Relaxed point defects in Hf2ReRh (Fm-3m)

Each is one defect in a periodic cell, named by the atoms that it adds and removes. Nearby atoms may have rearranged, and its site needn't be the most stable one. Unless it was free, the lattice is the bulk crystal's, which may come from another functional.

One interstitial O atom (Hf8ORe4Rh4), relaxed in r2SCAN with the lattice free:
17
Lattice="-6.4493 0 0 6.4493 0 -6.8055 6.4493 -6.4493 0" pbc="T T T"
Re 6.476 -6.429 -6.788
Re 3.252 -3.204 -6.788
Rh 9.701 -6.429 -6.506
Hf 4.885 -4.795 -5.075
Hf 8.068 -4.795 -5.075
Hf 1.618 -1.613 -5.075
Hf 4.885 -1.613 -5.075
Re 9.701 -6.429 -3.69
Rh 6.476 -6.429 -3.383
Rh 3.252 -3.204 -3.383
Re 0.027 -3.204 -3.324
O 3.252 -6.429 -1.693
Hf 1.649 -4.826 -1.671
Hf 4.855 -4.826 -1.671
Hf -1.595 -1.582 -1.671
Hf 1.649 -1.582 -1.671
Rh 0.027 -3.204 -0.037
